Relaxed structures: GaAs0.75Sb0.25/Al0.9375Ga0.0625As0.4375Sb0.5625 on InP(001)

Each layer is strained to the substrate's lattice, and an alloy is one quasirandom cell.

A superlattice of the two layers (Al23As28Ga25Sb20), relaxed in r2SCAN:
96
Lattice="8.3226 0 0 0 8.3226 0 0 0 34.9408" pbc="T T T"
Ga 0.074 4.043 0.546
Ga 8.312 0.094 0.714
Ga 4.064 4.157 0.657
Ga 4.175 0.012 0.828
As 2.032 4.123 2.044
As 2.045 0.033 2.102
Sb 6.27 4.135 2.089
As 6.282 0.042 2.169
Ga 1.972 6.234 3.383
Ga 2.068 2.083 3.498
Ga 6.37 6.323 3.537
Ga 6.248 2.017 3.643
As 0.052 2.073 4.947
As 4.105 2.068 4.937
Sb 4.118 6.245 4.889
As 0.067 6.25 4.938
Ga 0.113 0.004 6.322
Ga 0.099 4.157 6.313
Ga 4.043 0.077 6.377
Ga 4.059 4.074 6.365
As 2.067 0.011 7.81
Sb 6.249 0.012 7.806
As 2.069 4.147 7.807
Sb 6.25 4.146 7.805
Ga 2.069 2.069 9.192
Ga 2.081 6.251 9.179
Ga 6.255 2.083 9.378
Ga 6.238 6.237 9.352
As 0.057 2.074 10.639
As 4.109 2.076 10.642
As 0.051 6.246 10.633
As 4.108 6.246 10.639
Ga 0.038 0.01 12.009
Ga 0.114 4.15 11.978
Ga 4.045 4.163 11.999
Ga 4.127 8.321 12.026
As 2.069 0.003 13.415
As 6.257 0.013 13.351
Sb 6.253 4.159 13.419
As 2.066 4.151 13.468
Ga 2.072 2.043 14.832
Ga 2.016 6.27 14.791
Ga 6.325 6.373 14.819
Ga 6.249 1.961 14.86
As 0.002 2.027 16.23
As 4.159 2 16.226
As 0.01 6.309 16.239
Sb 4.166 6.286 16.299
Al 8.302 4.163 17.493
Al 4.187 4.008 17.62
Al 0.018 0.017 17.693
Al 4.148 0.122 17.821
As 2.042 0.053 19.143
As 6.284 0.055 19.123
Sb 2.041 4.127 19.109
Sb 6.287 4.129 19.182
Al 2.075 6.349 20.532
Al 6.25 6.389 20.571
Al 1.968 1.991 20.66
Al 6.365 1.953 20.697
Sb 4.142 6.309 22.149
As 0.026 2.012 22.163
Sb 4.146 2.034 22.157
Sb 0.02 6.283 22.159
Al 0.006 4.035 23.567
Al 0.102 0.101 23.71
Al 4.165 4.173 23.68
Al 4.039 0.009 23.826
As 2.032 0.046 25.247
Sb 6.27 0.033 25.222
Sb 2.046 4.138 25.231
Sb 6.286 4.124 25.232
Ga 1.977 6.351 26.672
Al 2.068 1.978 26.78
Al 6.371 6.258 26.763
Al 6.245 2.058 26.869
As 0.019 2.036 28.195
As 4.135 2.011 28.184
As 0.032 6.299 28.201
Sb 4.141 6.279 28.189
Al 0.036 4.164 29.472
Al 8.321 0.015 29.648
Al 4.124 4.028 29.571
Al 4.163 0.104 29.746
As 6.274 0.046 31.085
As 2.048 0.05 31.061
Sb 2.046 4.132 31.15
Sb 6.273 4.134 31.072
Al 2.079 6.397 32.511
Al 6.24 6.356 32.508
Al 1.966 1.942 32.631
Al 6.361 1.983 32.622
As 0.005 2.006 34.1
Sb 4.16 2.021 34.104
Sb 0.002 6.291 34.102
Sb 4.155 6.309 34.114
